Relaxed crystal structures

Mn3GeO6 (R3), relaxed in r2SCAN:
{"group": "R3", "cell": {"a": 4.996, "c": 14.187}, "sites": [["Mn", "3a", 0, 0, 0], ["Mn", "3a", 0, 0, 0.2057], ["Mn", "3a", 0, 0, 0.4797], ["Ge", "3a", 0, 0, 0.6839], ["O", "9b", 0.0142, 0.6319, 0.2653], ["O", "9b", 0.0426, 0.3448, 0.7492]]}

Mn3PaO6 (P1), relaxed in r2SCAN:
{"group": "P1", "cell": {"a": 5.336, "b": 5.428, "c": 5.654, "alpha": 61.32, "beta": 64.46, "gamma": 61.51}, "sites": [["Mn", "1a", 0, 0, 0], ["Mn", "1a", 0.2075, 0.1991, 0.3718], ["Mn", "1a", 0.7349, 0.7235, 0.8285], ["Pa", "1a", 0.51, 0.5047, 0.4735], ["O", "1a", 0.1057, 0.8414, 0.6314], ["O", "1a", 0.2912, 0.5669, 0.1861], ["O", "1a", 0.4082, 0.0954, 0.6456], ["O", "1a", 0.6035, 0.9032, 0.1577], ["O", "1a", 0.8027, 0.4117, 0.6873], ["O", "1a", 0.9337, 0.3068, 0.1757]]}

Mn3PaO6 (P1), relaxed in HSE06:
{"group": "P1", "cell": {"a": 5.347, "b": 5.433, "c": 5.678, "alpha": 61.69, "beta": 64.86, "gamma": 61.71}, "sites": [["Mn", "1a", 0, 0, 0], ["Mn", "1a", 0.2065, 0.1979, 0.3756], ["Mn", "1a", 0.7384, 0.7249, 0.8228], ["Pa", "1a", 0.513, 0.5063, 0.4661], ["O", "1a", 0.1146, 0.8374, 0.6283], ["O", "1a", 0.2907, 0.5627, 0.1905], ["O", "1a", 0.408, 0.1021, 0.6427], ["O", "1a", 0.6045, 0.8983, 0.1593], ["O", "1a", 0.7986, 0.4095, 0.6852], ["O", "1a", 0.9328, 0.3039, 0.181]]}

Ac3CoO6 (Cmc21), relaxed in r2SCAN:
{"group": "Cmc2_1", "cell": {"a": 9.741, "b": 12.214, "c": 5.846}, "sites": [["Co", "4a", 0, 0.1859, 0], ["Ac", "4a", 0, 0.3932, 0.426], ["Ac", "8b", 0.1967, 0.111, 0.4637], ["O", "4a", 0, 0.0513, 0.1381], ["O", "4a", 0, 0.2145, 0.6929], ["O", "8b", 0.1483, 0.2579, 0.164], ["O", "8b", 0.1589, 0.4892, 0.6991]]}

Pb3CrO6 (Cmc21), relaxed in r2SCAN:
{"group": "Cmc2_1", "cell": {"a": 9.363, "b": 12.29, "c": 6.026}, "sites": [["Pb", "4a", 0, 0.0993, 0], ["Pb", "8b", 0.2078, 0.407, 0.0171], ["Cr", "4a", 0, 0.3045, 0.5542], ["O", "4a", 0, 0.2888, 0.2871], ["O", "4a", 0, 0.4352, 0.621], ["O", "8b", 0.1431, 0.2459, 0.6625], ["O", "8b", 0.1566, 0.0054, 0.2598]]}
